Relaxed structures: R32 Ni3S2(01-12) on Pmmn Cu3Al(100)

4 cells of Ni3S2(01-12) on 4 of Cu3Al(100), with [2-201] along [01-1]; the film is strained by +3.9% and −3.0% in the plane and −0.1% along its normal. The learned potential PET-MAD placed the film on the substrate, for up to three pairs of terminations. DFT then relaxed up to 6 Å on each side of the interface, with the rest of the substrate held and the rest of the film rigid, and the same atoms of each slab alone.

The interface (24 Al, 72 Cu, 60 Ni and 40 S atoms), relaxed in r2SCAN+rVV10:
196
Lattice="4.4982 5.0961 0 -8.9964 10.1922 0 0 0 38.4" pbc="T T F"
Al -0.74 2.546 6.706
Al -5.239 7.642 6.706
Al -0.741 7.642 6.706
Al -5.239 12.738 6.706
Cu -2.994 3.82 6.799
Cu 1.505 3.82 6.799
Cu -0.745 5.094 6.798
Cu 3.753 5.094 6.798
Cu -2.99 6.368 6.798
Cu 1.508 6.368 6.798
Cu -7.492 8.916 6.799
Cu -2.993 8.916 6.799
Cu -5.243 10.19 6.798
Cu -0.745 10.19 6.798
Cu -7.488 11.464 6.798
Cu -2.99 11.464 6.798
Cu 0.72 2.546 8.876
Cu -1.522 3.812 8.87
Cu 2.976 3.812 8.87
Al -3.764 5.096 8.863
Al 0.734 5.096 8.863
Cu -1.52 6.379 8.873
Cu 2.978 6.379 8.873
Cu -3.778 7.642 8.876
Cu 0.72 7.642 8.876
Cu -6.02 8.908 8.87
Cu -1.522 8.908 8.87
Al -8.262 10.192 8.863
Al -3.764 10.192 8.863
Cu -6.018 11.475 8.873
Cu -1.52 11.475 8.873
Cu -3.778 12.738 8.876
Al -0.755 2.549 10.944
Cu -2.994 3.824 10.942
Cu 1.504 3.824 10.942
Cu -0.75 5.095 10.939
Cu 3.748 5.095 10.939
Cu -2.995 6.366 10.942
Cu 1.504 6.366 10.942
Al -5.253 7.645 10.944
Al -0.755 7.645 10.944
Cu -7.492 8.92 10.942
Cu -2.994 8.92 10.942
Cu -5.249 10.191 10.939
Cu -0.75 10.191 10.939
Cu -7.493 11.462 10.942
Cu -2.995 11.462 10.942
Al -5.253 12.741 10.944
Cu 0.752 2.549 13.039
Cu -1.541 3.811 13.011
Al -3.799 5.089 13.022
Al 0.728 5.09 13.015
Cu -1.542 6.374 13.008
Cu 2.984 6.372 13.031
Cu 0.731 7.645 13.017
Cu -3.779 7.659 13.026
Cu -6.053 8.917 13.026
Cu -1.561 8.918 13.031
Cu -1.554 11.475 13.023
Cu -3.788 12.742 13.04
Cu 2.972 3.827 13.055
Al -8.285 10.203 13.061
Al -3.792 10.185 13.053
Cu -6.042 11.476 13.077
Cu -0.746 5.095 15.036
Al -0.743 2.585 15.098
Cu 1.521 3.832 15.146
Cu -2.969 3.862 15.123
Cu -3.046 6.38 15.055
Cu 1.525 6.394 15.06
Al -5.27 7.655 15.08
Al -0.742 7.675 15.065
Cu -7.52 8.932 15.114
Cu -5.256 10.209 15.138
Cu -0.785 10.184 15.105
Cu -3.053 11.473 15.117
Cu 3.733 5.108 15.186
Cu -2.997 8.924 15.212
Cu -7.513 11.47 15.208
Al -5.27 12.767 15.192
Cu -1.571 6.387 16.965
Al 0.698 5.218 17.092
Cu 0.751 7.7 17.12
Cu -6.051 8.935 17.105
Cu -1.575 11.448 17.069
Cu 0.671 2.582 17.228
Al -3.863 5.079 17.205
Cu 2.965 6.439 17.158
Cu -3.847 7.577 17.221
Cu -3.777 12.72 17.249
Cu -1.528 3.885 17.254
Al -8.309 10.173 17.309
Cu -6.027 11.469 17.279
Cu 2.902 3.839 17.37
Cu -1.53 8.806 17.352
Al -3.756 10.148 17.378
Ni -2.633 5.928 19.032
Ni -0.325 6.599 19.045
Ni 0.86 4.14 19.148
Ni -5.691 7.656 19.101
Ni -1.946 10.377 19.231
Ni -0.924 2.448 19.304
Ni -6.819 10.052 19.29
Ni -4.378 13.825 19.427
S -1.782 8.247 19.824
S -4.779 9.575 19.752
S 0.323 0.767 19.863
S 2.571 3.207 19.947
S -1.024 4.695 19.992
S 1.515 7.149 19.975
S -4.438 5.853 20.079
S -3.053 12.166 20.083
Ni 2.747 5.329 20.474
Ni -5.192 11.649 20.516
Ni -2.952 4.103 20.735
Ni -3.792 7.82 20.697
Ni 1.492 1.878 21.33
Ni 0.395 5.723 21.326
Ni -6.4 8.401 21.354
Ni -0.826 9.53 21.392
Ni 2.259 7.237 22.102
Ni -4.487 9.824 22.06
Ni -5.614 13.618 22.064
Ni -3.438 5.973 22.207
S -0.101 2.547 22.794
S 2.095 5.129 22.762
S -1.252 6.367 22.799
S -4.672 7.733 22.787
S 0.932 8.93 22.835
S -2.376 10.207 22.817
S -5.77 11.495 22.767
S -3.489 14.05 22.818
Ni 0.029 4.639 23.483
Ni -1.122 8.44 23.52
Ni -7.842 11.023 23.508
Ni -2.228 12.306 23.492
Ni -2.378 5.092 24.218
Ni 3.245 6.366 24.218
Ni -3.502 8.914 24.218
Ni -4.627 12.736 24.218
Ni 0.61 2.754 24.962
Ni -0.515 6.576 24.962
Ni -7.262 9.124 24.962
Ni -1.639 10.398 24.962
S 0.421 0.632 25.627
S -0.703 4.454 25.627
S -1.828 8.276 25.627
S -2.953 12.098 25.627
S 2.719 3.147 25.65
S -4.028 5.695 25.65
S 1.595 6.969 25.65
S -5.153 9.517 25.65
Ni -2.781 3.962 26.35
Ni 2.842 5.236 26.35
Ni -3.905 7.784 26.35
Ni -5.03 11.606 26.35
Ni 1.577 1.851 27.082
Ni 0.452 5.673 27.082
Ni -6.295 8.221 27.082
Ni -0.672 9.495 27.082
Ni -3.302 5.898 27.804
Ni 2.321 7.172 27.804
Ni -4.426 9.72 27.804
Ni -5.551 13.542 27.804
S -0.053 2.429 28.504
S 2.131 5.043 28.458
S -1.177 6.251 28.504
S -4.616 7.591 28.458
S 1.007 8.865 28.458
S -2.302 10.073 28.504
S -5.741 11.414 28.458
S -3.426 13.895 28.504
Ni 0.074 4.493 29.239
Ni -1.05 8.315 29.239
Ni -7.798 10.864 29.239
Ni -2.175 12.138 29.239
Ni -2.333 5.016 29.895
Ni 3.29 6.29 29.895
Ni -3.458 8.838 29.895
Ni -4.582 12.66 29.895
Ni 0.706 2.571 30.766
Ni -0.418 6.394 30.766
Ni -7.165 8.941 30.766
Ni -1.543 10.216 30.766
S -0.72 4.258 31.287
S -1.844 8.08 31.287
S -8.591 10.628 31.287
S -2.969 11.902 31.287
S -3.953 5.294 31.475
S 1.67 6.568 31.475
S -5.077 9.116 31.475
S -6.202 12.938 31.475
Ni -2.703 3.539 31.744
Ni 2.92 4.813 31.744
Ni -3.827 7.361 31.744
Ni -4.952 11.183 31.744

The strained slab of R32 Ni3S2(01-12) alone (60 Ni and 40 S atoms), relaxed in r2SCAN+rVV10:
100
Lattice="4.4982 5.0961 0 -8.9964 10.1922 0 0 0 26.88" pbc="T T F"
S -5.145 9.334 6.655
Ni -5.784 7.578 7.61
S 0.538 0.81 8.145
Ni 1 4.145 8.08
Ni -3.761 10.012 8.118
Ni -6.472 10.058 8.144
S -0.941 4.799 8.306
S -4.407 5.891 8.331
S 1.714 6.998 8.307
Ni -0.277 7.65 8.294
S 2.814 3.234 8.357
Ni -2.304 6.389 8.358
S -2.137 8.601 8.4
S -3.063 12.028 8.501
Ni -4.082 13.958 8.544
Ni -0.72 2.563 8.616
Ni -2.878 4.058 9.011
Ni 2.956 5.352 9.001
Ni -4.008 7.869 9.245
Ni -5.099 11.745 9.155
Ni 1.541 1.966 9.777
Ni 0.377 5.814 9.839
Ni -0.748 9.602 9.832
Ni -6.439 8.321 9.887
Ni 2.277 7.262 10.596
Ni -4.524 9.836 10.598
Ni -5.608 13.678 10.633
Ni -3.369 5.983 10.654
S -0.086 2.574 11.259
S 2.094 5.174 11.269
S -1.222 6.405 11.314
S -4.681 7.729 11.311
S 0.977 8.978 11.259
S -2.336 10.225 11.305
S -5.782 11.529 11.274
S -3.485 14.069 11.32
Ni 0.041 4.668 11.981
Ni -1.076 8.491 11.992
Ni -7.839 11.057 11.992
Ni -2.216 12.314 12.02
Ni -2.367 5.115 12.715
Ni 3.256 6.389 12.715
Ni -3.491 8.937 12.715
Ni -4.616 12.759 12.715
Ni 0.621 2.777 13.458
Ni -0.503 6.599 13.458
Ni -7.251 9.147 13.458
Ni -1.628 10.421 13.458
S 0.433 0.655 14.123
S 2.73 3.17 14.147
S -0.692 4.477 14.123
S -4.017 5.718 14.147
S 1.606 6.992 14.147
S -1.817 8.299 14.123
S -5.141 9.54 14.147
S -2.941 12.121 14.123
Ni -2.769 3.985 14.847
Ni 2.853 5.259 14.847
Ni -3.894 7.807 14.847
Ni -5.019 11.629 14.847
Ni 1.588 1.874 15.579
Ni 0.463 5.696 15.579
Ni -6.284 8.244 15.579
Ni -0.661 9.518 15.579
Ni -3.29 5.921 16.301
Ni 2.332 7.195 16.301
Ni -4.415 9.743 16.301
Ni -5.54 13.565 16.301
S -0.041 2.452 17.001
S 2.143 5.066 16.954
S -1.166 6.274 17.001
S -4.605 7.614 16.954
S 1.018 8.889 16.954
S -2.29 10.096 17.001
S -5.729 11.437 16.954
S -3.415 13.918 17.001
Ni 0.086 4.516 17.736
Ni -1.039 8.338 17.736
Ni -7.786 10.887 17.736
Ni -2.163 12.161 17.736
Ni -2.322 5.039 18.392
Ni 3.301 6.313 18.392
Ni -3.446 8.861 18.392
Ni -4.571 12.683 18.392
Ni 0.718 2.595 19.263
Ni -0.407 6.417 19.263
Ni -7.154 8.965 19.263
Ni -1.531 10.239 19.263
S -0.708 4.281 19.784
S -1.833 8.103 19.784
S -8.58 10.651 19.784
S -2.957 11.925 19.784
S -3.942 5.317 19.972
S 1.681 6.591 19.972
S -5.066 9.139 19.972
S -6.191 12.962 19.972
Ni -2.692 3.562 20.241
Ni 2.931 4.836 20.241
Ni -3.816 7.384 20.241
Ni -4.941 11.206 20.241

The interface (24 Al, 72 Cu, 60 Ni and 40 S atoms), relaxed in r2SCAN+rVV10:
196
Lattice="4.4982 5.0961 0 -8.9964 10.1922 0 0 0 40.32" pbc="T T F"
Al -0.74 2.546 7.158
Al -5.239 7.642 7.158
Al -0.741 7.642 7.158
Al -5.239 12.738 7.158
Cu -2.994 3.82 7.251
Cu 1.505 3.82 7.251
Cu -0.745 5.094 7.25
Cu 3.753 5.094 7.25
Cu -2.99 6.368 7.25
Cu 1.508 6.368 7.25
Cu -7.492 8.916 7.251
Cu -2.993 8.916 7.251
Cu -5.243 10.19 7.25
Cu -0.745 10.19 7.25
Cu -7.488 11.464 7.25
Cu -2.99 11.464 7.25
Cu 0.72 2.546 9.328
Cu -1.522 3.812 9.322
Cu 2.976 3.812 9.322
Al -3.764 5.096 9.314
Al 0.734 5.096 9.314
Cu -1.52 6.379 9.324
Cu 2.978 6.379 9.324
Cu -3.778 7.642 9.328
Cu 0.72 7.642 9.328
Cu -6.02 8.908 9.322
Cu -1.522 8.908 9.322
Al -8.262 10.192 9.314
Al -3.764 10.192 9.314
Cu -6.018 11.475 9.324
Cu -1.52 11.475 9.324
Cu -3.778 12.738 9.328
Al -0.755 2.549 11.396
Cu -2.994 3.824 11.394
Cu 1.504 3.824 11.394
Cu -0.75 5.095 11.391
Cu 3.748 5.095 11.391
Cu -2.995 6.366 11.394
Cu 1.504 6.366 11.394
Al -5.253 7.645 11.396
Al -0.755 7.645 11.396
Cu -7.492 8.92 11.394
Cu -2.994 8.92 11.394
Cu -5.249 10.191 11.391
Cu -0.75 10.191 11.391
Cu -7.493 11.462 11.394
Cu -2.995 11.462 11.394
Al -5.253 12.741 11.396
Cu 0.723 2.542 13.463
Cu -1.534 3.816 13.478
Cu 2.936 3.8 13.492
Al -3.77 5.096 13.495
Al 0.719 5.08 13.501
Cu -1.531 6.367 13.481
Cu 2.959 6.365 13.458
Cu -3.755 7.641 13.48
Cu 0.74 7.642 13.488
Cu -6.026 8.912 13.483
Cu -1.543 8.915 13.49
Al -8.297 10.162 13.473
Al -3.775 10.189 13.498
Cu -6.029 11.457 13.46
Cu -1.523 11.48 13.482
Cu -3.754 12.73 13.465
Al -0.751 2.517 15.539
Cu 3.678 5.064 15.546
Al -0.739 7.649 15.542
Cu -0.765 10.21 15.539
Cu -7.532 11.451 15.471
Al -5.215 12.74 15.513
Cu -2.988 3.837 15.571
Cu -0.738 5.103 15.576
Cu 1.505 6.342 15.562
Cu -2.99 6.389 15.597
Al -5.206 7.668 15.594
Cu -7.447 8.908 15.564
Cu -2.998 8.94 15.632
Cu -5.228 10.196 15.59
Cu -2.956 11.432 15.578
Cu 1.466 3.771 15.666
Cu -6.197 11.531 17.435
Cu -1.522 3.794 17.533
Al -8.31 10.172 17.496
Cu -3.732 12.597 17.546
Al -3.818 5.106 17.632
Cu 2.937 6.28 17.626
Cu -1.462 6.427 17.63
Cu 0.729 7.653 17.641
Cu -1.454 8.94 17.615
Cu 2.902 3.778 17.714
Al 0.73 5.086 17.744
Cu -6.034 8.912 17.711
Cu -1.44 11.533 17.663
Cu -3.775 7.794 17.763
Cu 0.708 2.546 18.067
Al -3.108 10.214 18.893
S -5.37 10.568 19.199
S -1.308 2.455 19.481
S -4.388 13.696 19.462
S -2.456 5.975 19.56
Ni -0.062 0.608 19.666
Ni -0.678 4.606 19.693
Ni 1.358 6.389 19.725
Ni -4.627 6.188 19.767
Ni -2.335 8.117 19.769
Ni -2.5 12.371 19.767
Ni -6.288 12.508 19.857
Ni -4.869 8.606 20.011
Ni 0.22 2.67 21.085
Ni -2.058 10.233 21.105
Ni -0.98 6.512 21.178
Ni -7.735 9.076 21.261
S 2.271 3.103 21.812
S -4.45 5.515 21.845
S 1.108 6.914 21.827
S -3.257 11.954 21.835
S 0.016 0.573 21.92
S -1.022 4.349 21.926
S -2.216 8.199 21.921
S -5.609 9.439 21.914
Ni 2.446 5.213 22.448
Ni -4.318 7.68 22.383
Ni -5.383 11.595 22.423
Ni -3.108 3.901 22.509
Ni 1.227 1.818 23.264
Ni 0.101 5.622 23.29
Ni -6.657 8.114 23.287
Ni -1.029 9.428 23.304
Ni -3.662 5.836 23.976
Ni 1.965 7.1 23.999
Ni -4.781 9.639 23.974
Ni -5.907 13.495 23.968
S -6.093 11.365 24.637
S -0.423 2.394 24.698
S 1.776 4.982 24.669
S -1.548 6.216 24.698
S -4.963 7.518 24.656
S 0.661 8.795 24.681
S -2.672 10.038 24.698
S -3.797 13.86 24.698
Ni -0.3 4.483 25.398
Ni -1.425 8.305 25.398
Ni -8.172 10.853 25.398
Ni -2.549 12.127 25.398
Ni -2.698 4.938 26.121
Ni 2.925 6.212 26.121
Ni -3.822 8.76 26.121
Ni -4.947 12.582 26.121
Ni 0.29 2.6 26.864
Ni -0.834 6.423 26.864
Ni -7.582 8.97 26.864
Ni -1.959 10.245 26.864
S 0.101 0.479 27.529
S -1.023 4.301 27.529
S -2.148 8.123 27.529
S -3.272 11.945 27.529
S 2.399 2.994 27.553
S -4.348 5.542 27.553
S 1.275 6.816 27.553
S -5.473 9.364 27.553
Ni -3.095 3.792 28.259
Ni 2.528 5.066 28.259
Ni -4.22 7.614 28.259
Ni -5.344 11.436 28.259
Ni 1.254 1.727 28.98
Ni 0.13 5.549 28.98
Ni -6.618 8.097 28.98
Ni -0.995 9.371 28.98
Ni -3.607 5.725 29.727
Ni 2.016 6.999 29.727
Ni -4.731 9.547 29.727
Ni -5.856 13.369 29.727
S -0.381 2.333 30.406
S 1.802 4.848 30.362
S -1.506 6.155 30.406
S -4.945 7.396 30.362
S 0.677 8.67 30.362
S -2.631 9.977 30.406
S -6.07 11.218 30.362
S -3.755 13.799 30.406
Ni -0.183 4.452 31.13
Ni -1.308 8.274 31.13
Ni -8.055 10.822 31.13
Ni -2.432 12.096 31.13
Ni -2.587 4.638 31.669
Ni 3.036 5.912 31.669
Ni -3.711 8.46 31.669
Ni -4.836 12.282 31.669
Ni -0.016 2.514 32.55
Ni -1.14 6.335 32.55
Ni -2.265 10.158 32.55
Ni -3.389 13.98 32.55
S 0.056 0.46 33.203
S -1.069 4.282 33.203
S -2.194 8.104 33.203
S -3.318 11.926 33.203

The strained slab of R32 Ni3S2(01-12) alone (60 Ni and 40 S atoms), relaxed in r2SCAN+rVV10:
100
Lattice="4.4982 5.0961 0 -8.9964 10.1922 0 0 0 28" pbc="T T F"
S -0.51 2.353 6.944
S -1.634 6.175 6.945
S -2.759 9.997 6.945
S -3.883 13.819 6.945
Ni -0.603 4.396 7.604
Ni -1.728 8.218 7.604
Ni -8.475 10.766 7.604
Ni -2.852 12.04 7.604
Ni -2.774 5.119 8.44
Ni 2.849 6.393 8.44
Ni -3.898 8.941 8.44
Ni -5.023 12.763 8.44
Ni 0.312 2.635 9.039
Ni -0.813 6.457 9.039
Ni -7.56 9.005 9.039
Ni -1.938 10.279 9.039
S 0.126 0.515 9.746
S 2.369 3.076 9.719
S -0.998 4.337 9.746
S -4.379 5.624 9.719
S 1.244 6.898 9.719
S -2.123 8.159 9.746
S -5.503 9.446 9.719
S -3.247 11.981 9.746
Ni -3.086 3.868 10.451
Ni 2.537 5.142 10.451
Ni -4.21 7.69 10.451
Ni -5.335 11.512 10.451
Ni 1.254 1.776 11.154
Ni 0.13 5.598 11.154
Ni -6.618 8.146 11.154
Ni -0.995 9.42 11.154
Ni -3.64 5.798 11.899
Ni 1.982 7.072 11.899
Ni -4.765 9.62 11.899
Ni -5.889 13.442 11.899
S -0.4 2.358 12.583
S 1.792 4.941 12.572
S -1.525 6.181 12.583
S -4.955 7.489 12.573
S 0.667 8.763 12.572
S -2.649 10.003 12.583
S -6.08 11.311 12.572
S -3.774 13.825 12.583
Ni -0.278 4.447 13.282
Ni -1.402 8.269 13.282
Ni -8.149 10.818 13.282
Ni -2.527 12.091 13.282
Ni -2.675 4.903 14.005
Ni 2.948 6.177 14.005
Ni -3.8 8.725 14.005
Ni -4.924 12.547 14.005
Ni 0.313 2.565 14.749
Ni -0.812 6.387 14.749
Ni -7.559 8.935 14.749
Ni -1.936 10.209 14.749
S 0.124 0.443 15.414
S 2.422 2.958 15.437
S -1.001 4.265 15.414
S -4.325 5.506 15.437
S 1.297 6.78 15.437
S -2.125 8.087 15.414
S -5.45 9.329 15.437
S -3.25 11.909 15.414
Ni -3.073 3.756 16.144
Ni 2.55 5.03 16.144
Ni -4.197 7.578 16.144
Ni -5.322 11.4 16.144
Ni 1.277 1.691 16.865
Ni 0.152 5.513 16.865
Ni -6.595 8.062 16.865
Ni -0.972 9.336 16.865
Ni -3.584 5.689 17.611
Ni 2.038 6.963 17.611
Ni -4.709 9.511 17.611
Ni -5.833 13.333 17.611
S 1.825 4.812 18.247
S -4.923 7.361 18.247
S 0.7 8.635 18.247
S -6.047 11.183 18.247
S -0.359 2.298 18.29
S -1.483 6.12 18.29
S -2.608 9.942 18.29
S -3.733 13.764 18.29
Ni -0.161 4.416 19.014
Ni -1.285 8.238 19.014
Ni -8.033 10.786 19.014
Ni -2.41 12.06 19.014
Ni -2.564 4.603 19.554
Ni 3.058 5.877 19.554
Ni -3.689 8.425 19.554
Ni -4.813 12.247 19.554
Ni 0.007 2.478 20.435
Ni -1.118 6.3 20.435
Ni -2.243 10.122 20.435
Ni -3.367 13.944 20.435
S 0.078 0.425 21.087
S -1.047 4.247 21.087
S -2.171 8.069 21.087
S -3.296 11.891 21.087

The interface (24 Al, 72 Cu, 60 Ni and 40 S atoms), relaxed in r2SCAN+rVV10:
196
Lattice="4.4982 5.0961 0 -8.9964 10.1922 0 0 0 38.4" pbc="T T F"
Al -0.74 2.546 6.575
Al -5.239 7.642 6.575
Al -0.741 7.642 6.575
Al -5.239 12.738 6.575
Cu -2.994 3.82 6.668
Cu 1.505 3.82 6.668
Cu -0.745 5.094 6.668
Cu 3.753 5.094 6.668
Cu -2.99 6.368 6.668
Cu 1.508 6.368 6.668
Cu -7.492 8.916 6.668
Cu -2.993 8.916 6.668
Cu -5.243 10.19 6.668
Cu -0.745 10.19 6.668
Cu -7.488 11.464 6.668
Cu -2.99 11.464 6.668
Cu 0.72 2.546 8.745
Cu -1.522 3.812 8.74
Cu 2.976 3.812 8.74
Al -3.764 5.096 8.732
Al 0.734 5.096 8.732
Cu -1.52 6.379 8.742
Cu 2.978 6.379 8.742
Cu -3.778 7.642 8.745
Cu 0.72 7.642 8.745
Cu -6.02 8.908 8.74
Cu -1.522 8.908 8.74
Al -8.262 10.192 8.732
Al -3.764 10.192 8.732
Cu -6.018 11.475 8.742
Cu -1.52 11.475 8.742
Cu -3.778 12.738 8.745
Al -0.755 2.549 10.813
Cu -2.994 3.824 10.811
Cu 1.504 3.824 10.811
Cu -0.75 5.095 10.808
Cu 3.748 5.095 10.808
Cu -2.995 6.366 10.811
Cu 1.504 6.366 10.811
Al -5.253 7.645 10.813
Al -0.755 7.645 10.813
Cu -7.492 8.92 10.811
Cu -2.994 8.92 10.811
Cu -5.249 10.191 10.808
Cu -0.75 10.191 10.808
Cu -7.493 11.462 10.811
Cu -2.995 11.462 10.811
Al -5.253 12.741 10.813
Cu 0.725 2.55 12.9
Cu -1.551 3.824 12.899
Cu 2.962 3.82 12.898
Al -3.792 5.099 12.903
Al 0.708 5.103 12.897
Cu -1.541 6.384 12.901
Cu 2.953 6.377 12.877
Cu -3.764 7.646 12.886
Cu 0.728 7.649 12.918
Cu -6.044 8.912 12.903
Cu -1.526 8.915 12.906
Al -8.281 10.195 12.906
Al -3.786 10.196 12.892
Cu -6.048 11.477 12.898
Cu -1.541 11.465 12.888
Cu -3.77 12.739 12.886
Cu 3.731 5.123 14.948
Al -5.245 7.637 14.941
Cu -2.986 8.925 14.947
Al -0.764 2.555 14.952
Cu -3.02 3.836 15.009
Cu 1.483 3.831 14.961
Cu -0.762 5.106 14.973
Cu -2.99 6.344 14.979
Cu 1.521 6.37 14.985
Al -0.751 7.641 15.014
Cu -7.511 8.909 14.991
Cu -5.285 10.187 14.956
Cu -0.773 10.203 15.007
Cu -7.493 11.481 15.009
Cu -2.987 11.473 14.978
Al -5.24 12.724 14.963
Cu 2.931 3.8 16.934
Cu -3.762 7.644 16.949
Al -3.791 10.173 16.939
Cu -1.508 3.85 16.994
Al 0.748 5.115 17.038
Cu -6.025 8.876 17.041
Al -8.266 10.182 16.988
Cu 0.721 2.567 17.074
Al -3.807 5.087 17.106
Cu -1.526 6.392 17.086
Cu 2.995 6.411 17.076
Cu 0.745 7.636 17.089
Cu -1.556 8.906 17.092
Cu -6.051 11.431 17.109
Cu -1.552 11.489 17.067
Cu -3.812 12.773 17.086
Ni 3.889 4.808 18.914
Ni -3.239 6.495 19.041
Ni -4.178 11.226 18.955
Ni -2.245 2.925 19.159
S -1.579 5.149 19.173
Ni 0.401 6.186 19.217
S -2.856 9.524 19.177
Ni -0.774 10.192 19.219
S -0.422 1.828 19.255
S -5.211 7.279 19.296
S 1.761 4.504 19.418
S -3.862 13.346 19.432
S -6.259 11.011 19.456
S 0.195 8.31 19.624
Ni 1.458 2.49 20.096
Ni -6.38 8.922 20.092
Ni -3.015 4.657 20.817
Ni 2.663 6.028 20.779
Ni -3.935 8.409 20.755
Ni -5.157 12.293 20.913
Ni 0.839 4.496 21.502
Ni -5.833 6.933 21.491
Ni -7.01 10.787 21.616
Ni -0.278 8.236 21.699
S -0.146 0.231 22.25
S 2.157 2.747 22.246
S -1.254 4.066 22.242
S -2.369 7.862 22.237
S -5.687 9.086 22.22
S -4.575 5.302 22.281
S 1.081 6.55 22.278
S -3.484 11.672 22.257
Ni -1.375 1.97 22.942
Ni -2.504 5.783 22.944
Ni -3.642 9.581 22.924
Ni -4.763 13.438 22.967
Ni 1.011 1.5 23.684
Ni -0.099 5.311 23.673
Ni -6.843 7.854 23.652
Ni -1.251 9.163 23.701
Ni -1.974 3.85 24.412
Ni 3.649 5.124 24.412
Ni -3.099 7.672 24.412
Ni -4.223 11.494 24.412
S -0.661 2.15 25.077
S 1.54 4.731 25.101
S -1.785 5.972 25.077
S -5.208 7.279 25.101
S 0.415 8.553 25.101
S -2.91 9.794 25.077
S -6.332 11.101 25.101
S -4.034 13.616 25.077
Ni 1.417 2.642 25.801
Ni 0.292 6.464 25.801
Ni -6.455 9.012 25.801
Ni -0.832 10.286 25.801
Ni -2.933 4.734 26.523
Ni 2.69 6.008 26.523
Ni -4.057 8.556 26.523
Ni -5.182 12.378 26.523
Ni 0.819 4.526 27.258
Ni -5.928 7.074 27.258
Ni -0.305 8.348 27.258
Ni -7.053 10.896 27.258
S 2.134 2.829 27.917
S -4.614 5.377 27.917
S 1.009 6.651 27.917
S -5.738 9.199 27.917
S -0.175 0.36 27.953
S -1.3 4.182 27.953
S -2.424 8.004 27.953
S -3.549 11.826 27.953
Ni -1.428 2.107 28.659
Ni -2.553 5.929 28.659
Ni -3.677 9.751 28.659
Ni -4.802 13.573 28.659
Ni 1.007 1.588 29.365
Ni -0.118 5.41 29.365
Ni -6.865 7.958 29.365
Ni -1.242 9.232 29.365
Ni -2.049 4.03 30.203
Ni 3.574 5.304 30.203
Ni -3.173 7.852 30.203
Ni -4.298 11.674 30.203
S -0.605 2.426 30.671
S -1.73 6.248 30.671
S -2.855 10.07 30.671
S -3.979 13.892 30.671
S 1.451 5.191 31.111
S -5.296 7.739 31.111
S 0.327 9.013 31.111
S -6.421 11.561 31.111
Ni 1.268 3.117 31.205
Ni 0.144 6.939 31.205
Ni -6.604 9.487 31.205
Ni -0.981 10.761 31.205
Ni -3.26 5.644 31.863
Ni 2.363 6.918 31.863
Ni -4.384 9.466 31.863
Ni -5.509 13.288 31.863

The strained slab of R32 Ni3S2(01-12) alone (60 Ni and 40 S atoms), relaxed in r2SCAN+rVV10:
100
Lattice="4.4982 5.0961 0 -8.9964 10.1922 0 0 0 25.92" pbc="T T F"
S -0.375 1.599 6.645
S -1.5 5.419 6.644
S -2.624 9.242 6.644
S -3.749 13.063 6.644
Ni -1.798 3.182 6.845
Ni 3.828 4.457 6.848
Ni -2.919 7.005 6.847
Ni -4.046 10.826 6.846
S 1.676 4.593 6.868
S -5.072 7.141 6.868
S 0.549 8.415 6.868
S -6.197 10.963 6.868
Ni 1.486 2.48 7.425
Ni 0.361 6.301 7.424
Ni -6.386 8.85 7.424
Ni -0.763 10.124 7.425
Ni -2.897 4.771 8.266
Ni 2.726 6.046 8.266
Ni -4.022 8.594 8.266
Ni -5.146 12.415 8.266
Ni 0.879 4.445 8.969
Ni -5.868 6.993 8.969
Ni -0.246 8.267 8.969
Ni -6.993 10.815 8.969
S -0.147 0.275 9.714
S 2.165 2.76 9.667
S -1.271 4.097 9.714
S -4.582 5.308 9.667
S 1.041 6.582 9.666
S -2.396 7.919 9.714
S -5.707 9.13 9.666
S -3.52 11.741 9.714
Ni -1.394 2.015 10.411
Ni -2.519 5.837 10.411
Ni -3.644 9.659 10.411
Ni -4.768 13.481 10.411
Ni 1.033 1.531 11.109
Ni -0.092 5.353 11.109
Ni -6.839 7.901 11.109
Ni -1.216 9.175 11.109
Ni -1.972 3.896 11.862
Ni 3.651 5.17 11.862
Ni -3.096 7.718 11.862
Ni -4.221 11.54 11.862
S -0.659 2.196 12.527
S -1.783 6.018 12.527
S -2.908 9.84 12.527
S -4.032 13.662 12.527
S 1.542 4.777 12.551
S -5.206 7.325 12.551
S 0.417 8.599 12.551
S -6.33 11.147 12.551
Ni 1.419 2.688 13.251
Ni 0.294 6.51 13.251
Ni -6.453 9.058 13.251
Ni -0.83 10.332 13.251
Ni -2.931 4.781 13.973
Ni 2.692 6.055 13.973
Ni -4.055 8.603 13.973
Ni -5.18 12.425 13.973
Ni 0.821 4.572 14.708
Ni -5.926 7.12 14.708
Ni -0.303 8.394 14.708
Ni -7.051 10.942 14.708
S -0.173 0.407 15.403
S 2.136 2.875 15.367
S -1.298 4.229 15.403
S -4.611 5.423 15.367
S 1.011 6.697 15.367
S -2.422 8.051 15.403
S -5.736 9.245 15.367
S -3.547 11.873 15.403
Ni -1.426 2.153 16.109
Ni -2.55 5.975 16.109
Ni -3.675 9.797 16.109
Ni -4.8 13.619 16.109
Ni 1.009 1.634 16.815
Ni -0.116 5.456 16.815
Ni -6.863 8.004 16.815
Ni -1.24 9.278 16.815
Ni -2.046 4.076 17.652
Ni 3.576 5.35 17.652
Ni -3.171 7.898 17.652
Ni -4.295 11.72 17.652
S -0.603 2.473 18.121
S -1.728 6.295 18.121
S -2.852 10.117 18.121
S -3.977 13.939 18.121
S 1.453 5.237 18.561
S -5.294 7.785 18.561
S 0.329 9.059 18.561
S -6.419 11.607 18.561
Ni 1.27 3.163 18.655
Ni 0.146 6.985 18.655
Ni -6.602 9.533 18.655
Ni -0.979 10.807 18.655
Ni -3.258 5.691 19.312
Ni 2.365 6.965 19.312
Ni -4.382 9.513 19.312
Ni -5.507 13.335 19.312
